Relaxed structures from a DFT study of these cases:
- Ru on Ir's site in IrAl (Pm-3m)
- Ru on Al's site in IrAl (Pm-3m)

They can include metastable forms and reference structures, such as a clean host or a free molecule. Learned potentials proposed many of the starting structures, and made any amorphous part.

A periodic cell (Al108Ir107Ru), relaxed in r2SCAN:
216
Lattice="8.9818 8.9818 8.9818 -8.9818 8.9818 -8.9818 -8.9818 -8.9818 8.9818" pbc="T T T"
Al -7.501 7.501 -7.501
Ir -8.982 5.986 -5.986
Ir -5.991 5.991 -5.991
Ir -5.986 8.982 -5.986
Al -10.479 4.492 -4.492
Al -7.485 4.492 -4.492
Al -4.491 4.491 -4.491
Al -7.486 7.486 -4.492
Al -4.492 7.485 -4.492
Al -4.492 10.479 -4.492
Ir -11.976 2.994 -2.994
Ir -8.982 2.994 -2.994
Ir -5.987 2.994 -2.994
Ir -2.991 2.991 -2.991
Ir -8.982 5.987 -2.993
Ir -5.988 5.988 -2.994
Ir -2.994 5.987 -2.994
Ir -5.987 8.982 -2.993
Ir -2.994 8.982 -2.994
Ir -2.994 11.976 -2.994
Al -13.474 1.496 -1.496
Al -10.478 1.497 -1.497
Al -7.485 1.497 -1.497
Al -4.489 1.496 -1.496
Al -1.481 1.481 -1.481
Al -10.479 4.491 -1.497
Al -7.485 4.491 -1.497
Al -4.489 4.489 -1.497
Al -1.496 4.489 -1.496
Al -7.485 7.485 -1.497
Al -4.491 7.485 -1.497
Al -1.497 7.485 -1.497
Al -4.491 10.479 -1.497
Al -1.497 10.478 -1.497
Al -1.496 13.474 -1.496
Ir -14.957 0 0
Ir -11.97 0 0
Ir -8.982 0 0
Ir -5.993 0 0
Ir -3.006 0 0
Ru 0 0 0
Ir -11.974 2.994 0
Ir -8.982 2.995 0
Ir -5.989 2.994 0
Ir -2.996 2.996 0
Ir 0 3.006 0
Ir -8.982 5.987 0
Ir -5.988 5.988 0
Ir -2.994 5.989 0
Ir 0 5.993 0
Ir -5.987 8.982 0
Ir -2.995 8.982 0
Ir 0 8.982 0
Ir -2.994 11.974 0
Ir 0 11.97 0
Ir 0 14.957 0
Al -13.474 -1.496 1.496
Al -10.478 -1.497 1.497
Al -7.485 -1.497 1.497
Al -4.489 -1.496 1.496
Al -1.481 -1.481 1.481
Al -13.474 1.496 1.496
Al -10.478 1.497 1.497
Al -7.485 1.497 1.497
Al -4.489 1.496 1.496
Al -1.481 1.481 1.481
Al 1.481 1.481 1.481
Al -10.479 4.491 1.497
Al -7.485 4.491 1.497
Al -4.489 4.489 1.497
Al -1.496 4.489 1.496
Al 1.496 4.489 1.496
Al -7.485 7.485 1.497
Al -4.491 7.485 1.497
Al -1.497 7.485 1.497
Al 1.497 7.485 1.497
Al -4.491 10.479 1.497
Al -1.497 10.478 1.497
Al 1.497 10.478 1.497
Al -1.496 13.474 1.496
Al 1.496 13.474 1.496
Ir -11.976 -2.994 2.994
Ir -8.982 -2.994 2.994
Ir -5.987 -2.994 2.994
Ir -2.991 -2.991 2.991
Ir -11.974 0 2.994
Ir -8.982 0 2.995
Ir -5.989 0 2.994
Ir -2.996 0 2.996
Ir 0 0 3.006
Ir -11.976 2.994 2.994
Ir -8.982 2.994 2.994
Ir -5.987 2.994 2.994
Ir -2.991 2.991 2.991
Ir 0 2.996 2.996
Ir 2.991 2.991 2.991
Ir -8.982 5.987 2.993
Ir -5.988 5.988 2.994
Ir -2.994 5.987 2.994
Ir 0 5.989 2.994
Ir 2.994 5.987 2.994
Ir -5.987 8.982 2.993
Ir -2.994 8.982 2.994
Ir 0 8.982 2.995
Ir 2.994 8.982 2.994
Ir -2.994 11.976 2.994
Ir 0 11.974 2.994
Ir 2.994 11.976 2.994
Al -10.479 -4.492 4.492
Al -7.485 -4.492 4.492
Al -4.491 -4.491 4.491
Al -10.479 -1.497 4.491
Al -7.485 -1.497 4.491
Al -4.489 -1.497 4.489
Al -1.496 -1.496 4.489
Al -10.479 1.497 4.491
Al -7.485 1.497 4.491
Al -4.489 1.497 4.489
Al -1.496 1.496 4.489
Al 1.496 1.496 4.489
Al -10.479 4.492 4.492
Al -7.485 4.492 4.492
Al -4.491 4.491 4.491
Al -1.497 4.489 4.489
Al 1.497 4.489 4.489
Al 4.491 4.491 4.491
Al -7.486 7.486 4.492
Al -4.492 7.485 4.492
Al -1.497 7.485 4.491
Al 1.497 7.485 4.491
Al 4.492 7.485 4.492
Al -4.492 10.479 4.492
Al -1.497 10.479 4.491
Al 1.497 10.479 4.491
Al 4.492 10.479 4.492
Ir -8.982 -5.986 5.986
Ir -5.991 -5.991 5.991
Ir -8.982 -2.993 5.987
Ir -5.988 -2.994 5.988
Ir -2.994 -2.994 5.987
Ir -8.982 0 5.987
Ir -5.988 0 5.988
Ir -2.994 0 5.989
Ir 0 0 5.993
Ir -8.982 2.993 5.987
Ir -5.988 2.994 5.988
Ir -2.994 2.994 5.987
Ir 0 2.994 5.989
Ir 2.994 2.994 5.987
Ir -8.982 5.986 5.986
Ir -5.991 5.991 5.991
Ir -2.994 5.988 5.988
Ir 0 5.988 5.988
Ir 2.994 5.988 5.988
Ir 5.991 5.991 5.991
Ir -5.986 8.982 5.986
Ir -2.993 8.982 5.987
Ir 0 8.982 5.987
Ir 2.993 8.982 5.987
Ir 5.986 8.982 5.986
Al -7.501 -7.501 7.501
Al -7.486 -4.492 7.486
Al -4.492 -4.492 7.485
Al -7.485 -1.497 7.485
Al -4.491 -1.497 7.485
Al -1.497 -1.497 7.485
Al -7.485 1.497 7.485
Al -4.491 1.497 7.485
Al -1.497 1.497 7.485
Al 1.497 1.497 7.485
Al -7.486 4.492 7.486
Al -4.492 4.492 7.485
Al -1.497 4.491 7.485
Al 1.497 4.491 7.485
Al 4.492 4.492 7.485
Al -7.501 7.501 7.501
Al -4.492 7.486 7.486
Al -1.497 7.485 7.485
Al 1.497 7.485 7.485
Al 4.492 7.486 7.486
Al 7.501 7.501 7.501
Ir -5.986 -5.986 8.982
Ir -5.987 -2.993 8.982
Ir -2.994 -2.994 8.982
Ir -5.987 0 8.982
Ir -2.995 0 8.982
Ir 0 0 8.982
Ir -5.987 2.993 8.982
Ir -2.994 2.994 8.982
Ir 0 2.995 8.982
Ir 2.994 2.994 8.982
Ir -5.986 5.986 8.982
Ir -2.993 5.987 8.982
Ir 0 5.987 8.982
Ir 2.993 5.987 8.982
Ir 5.986 5.986 8.982
Al -4.492 -4.492 10.479
Al -4.491 -1.497 10.479
Al -1.497 -1.497 10.478
Al -4.491 1.497 10.479
Al -1.497 1.497 10.478
Al 1.497 1.497 10.478
Al -4.492 4.492 10.479
Al -1.497 4.491 10.479
Al 1.497 4.491 10.479
Al 4.492 4.492 10.479
Ir -2.994 -2.994 11.976
Ir -2.994 0 11.974
Ir 0 0 11.97
Ir -2.994 2.994 11.976
Ir 0 2.994 11.974
Ir 2.994 2.994 11.976
Al -1.496 -1.496 13.474
Al -1.496 1.496 13.474
Al 1.496 1.496 13.474
Ir 0 0 14.957

A periodic cell (Al107Ir108Ru), relaxed in r2SCAN:
216
Lattice="8.9818 8.9818 8.9818 -8.9818 8.9818 -8.9818 -8.9818 -8.9818 8.9818" pbc="T T T"
Al -7.485 7.533 -7.485
Ir -5.955 8.949 -5.955
Al -10.477 4.491 -4.493
Al -7.485 4.49 -4.491
Al -4.493 4.491 -4.493
Al -7.485 7.479 -4.485
Al -4.483 7.477 -4.483
Al -4.485 10.479 -4.485
Ir -8.981 2.993 -2.994
Ir -5.989 2.993 -2.994
Ir -8.982 5.984 -2.99
Ir -5.988 5.984 -2.99
Ir -2.994 5.988 -2.994
Ir -5.988 8.982 -2.983
Ir -2.99 8.982 -2.99
Ir -2.99 11.976 -2.99
Al -10.478 1.497 -1.496
Al -7.485 1.497 -1.498
Al -4.491 1.497 -1.496
Al -10.479 4.489 -1.495
Al -7.485 4.489 -1.496
Al -4.49 4.489 -1.495
Al -1.504 4.498 -1.504
Al -7.485 7.485 -1.496
Al -4.493 7.487 -1.497
Al -1.495 7.484 -1.495
Al -4.491 10.479 -1.496
Al -1.496 10.479 -1.496
Al -1.495 13.473 -1.495
Ir -11.964 0 0
Ir -8.979 0 0
Ir -5.991 0 0
Ir -3.005 0 0
Ir -11.964 2.994 0
Ir -8.979 2.993 0
Ir -5.991 2.993 0
Ir -3.005 2.994 0
Ir -0.033 3.027 -0.033
Ir -8.981 5.988 0.001
Ir -5.989 5.988 0.001
Ir -2.998 5.992 0
Ir 0 5.999 0
Ir -5.988 8.982 0.003
Ir -2.994 8.983 0.001
Ir 0 8.985 0
Ir -2.994 11.975 0.001
Ir 0 11.973 0
Ir 0 14.958 0
Al -10.478 -1.496 1.497
Al -7.485 -1.498 1.497
Al -4.491 -1.496 1.497
Al -13.521 1.497 1.497
Al -10.482 1.497 1.497
Al -7.485 1.497 1.497
Al -4.487 1.497 1.497
Al -1.449 1.497 1.497
Ru 1.497 1.497 1.497
Al 1.497 4.443 1.497
Al -10.478 4.49 1.497
Al -7.485 4.491 1.497
Al -4.491 4.49 1.497
Al -1.503 4.497 1.497
Al -7.485 7.484 1.497
Al -4.492 7.486 1.497
Al -1.496 7.485 1.497
Al 1.497 7.481 1.497
Al -4.49 10.479 1.497
Al -1.498 10.479 1.497
Al 1.497 10.479 1.497
Al -1.496 13.472 1.497
Al 1.497 13.476 1.497
Ir -8.981 -2.994 2.993
Ir -5.989 -2.994 2.993
Ir -11.964 0 2.994
Ir -8.979 0 2.993
Ir -5.991 0 2.993
Ir -3.005 0 2.994
Ir -0.033 -0.033 3.027
Ir -11.964 2.994 2.994
Ir -8.979 2.993 2.993
Ir -5.991 2.993 2.993
Ir -3.005 2.994 2.994
Ir -0.033 3.027 3.027
Ir 3.027 3.027 3.027
Ir -8.981 5.988 2.993
Ir -5.989 5.988 2.993
Ir -2.998 5.992 2.994
Ir 0 5.999 2.994
Ir 2.994 5.999 2.994
Ir -5.988 8.982 2.991
Ir -2.994 8.983 2.993
Ir 0 8.985 2.993
Ir 2.993 8.985 2.993
Ir -2.994 11.975 2.993
Ir 0 11.973 2.993
Ir 2.993 11.973 2.993
Ir 0 14.958 2.994
Ir 2.994 14.958 2.994
Al 1.497 1.497 4.443
Al -10.477 -4.493 4.491
Al -7.485 -4.491 4.49
Al -4.493 -4.493 4.491
Al -10.479 -1.495 4.489
Al -7.485 -1.496 4.489
Al -4.49 -1.495 4.489
Al -1.504 -1.504 4.498
Al -10.478 1.497 4.49
Al -7.485 1.497 4.491
Al -4.491 1.497 4.49
Al -1.503 1.497 4.497
Al -10.479 4.489 4.489
Al -7.485 4.489 4.489
Al -4.49 4.489 4.489
Al -1.504 4.498 4.498
Al 1.497 4.497 4.497
Al 4.498 4.498 4.498
Al -7.485 7.485 4.49
Al -4.493 7.487 4.491
Al -1.495 7.484 4.489
Al 1.497 7.485 4.49
Al 4.489 7.484 4.489
Al -4.491 10.479 4.49
Al -1.496 10.479 4.489
Al 1.497 10.479 4.491
Al 4.489 10.479 4.489
Ir -8.982 -2.99 5.984
Ir -5.988 -2.99 5.984
Ir -2.994 -2.994 5.988
Ir -8.981 0.001 5.988
Ir -5.989 0.001 5.988
Ir -2.998 0 5.992
Ir 0 0 5.999
Ir -8.981 2.993 5.988
Ir -5.989 2.993 5.988
Ir -2.998 2.994 5.992
Ir 0 2.994 5.999
Ir 2.994 2.994 5.999
Ir -8.982 5.984 5.984
Ir -5.988 5.984 5.984
Ir -2.994 5.988 5.988
Ir 0 5.992 5.992
Ir 2.994 5.992 5.992
Ir 5.988 5.988 5.988
Ir -5.988 8.982 5.977
Ir -2.99 8.982 5.984
Ir 0.001 8.983 5.988
Ir 2.993 8.983 5.988
Ir 5.984 8.982 5.984
Ir -2.99 11.976 5.984
Ir 5.984 11.976 5.984
Al -7.485 -7.485 7.533
Al -7.485 -4.485 7.479
Al -4.483 -4.483 7.477
Al -7.485 -1.496 7.485
Al -4.493 -1.497 7.487
Al -1.495 -1.495 7.484
Al -7.485 1.497 7.484
Al -4.492 1.497 7.486
Al -1.496 1.497 7.485
Al 1.497 1.497 7.481
Al -7.485 4.49 7.485
Al -4.493 4.491 7.487
Al -1.495 4.489 7.484
Al 1.497 4.49 7.485
Al 4.489 4.489 7.484
Al -7.485 7.479 7.479
Al -4.483 7.477 7.477
Al -1.497 7.487 7.487
Al 1.497 7.486 7.486
Al 4.491 7.487 7.487
Al 7.477 7.477 7.477
Al -4.485 10.479 7.479
Al 7.479 10.479 7.479
Ir -5.955 -5.955 8.949
Ir -5.955 8.949 8.949
Ir 8.949 8.949 8.949
Ir -5.988 -2.983 8.982
Ir -2.99 -2.99 8.982
Ir -5.988 0.003 8.982
Ir -2.994 0.001 8.983
Ir 0 0 8.985
Ir -5.988 2.991 8.982
Ir -2.994 2.993 8.983
Ir 0 2.993 8.985
Ir 2.993 2.993 8.985
Ir -5.988 5.977 8.982
Ir -2.99 5.984 8.982
Ir 0.001 5.988 8.983
Ir 2.993 5.988 8.983
Ir 5.984 5.984 8.982
Al -4.485 -4.485 10.479
Al -4.491 -1.496 10.479
Al -1.496 -1.496 10.479
Al -4.49 1.497 10.479
Al -1.498 1.497 10.479
Al 1.497 1.497 10.479
Al -4.491 4.49 10.479
Al -1.496 4.489 10.479
Al 1.497 4.491 10.479
Al 4.489 4.489 10.479
Al -4.485 7.479 10.479
Al 7.479 7.479 10.479
Ir -2.99 -2.99 11.976
Ir -2.994 0.001 11.975
Ir 0 0 11.973
Ir -2.994 2.993 11.975
Ir 0 2.993 11.973
Ir 2.993 2.993 11.973
Ir -2.99 5.984 11.976
Ir 5.984 5.984 11.976
Al -1.495 -1.495 13.473
Al -1.496 1.497 13.472
Al 1.497 1.497 13.476
Ir 0 0 14.958
Ir 0 2.994 14.958
Ir 2.994 2.994 14.958
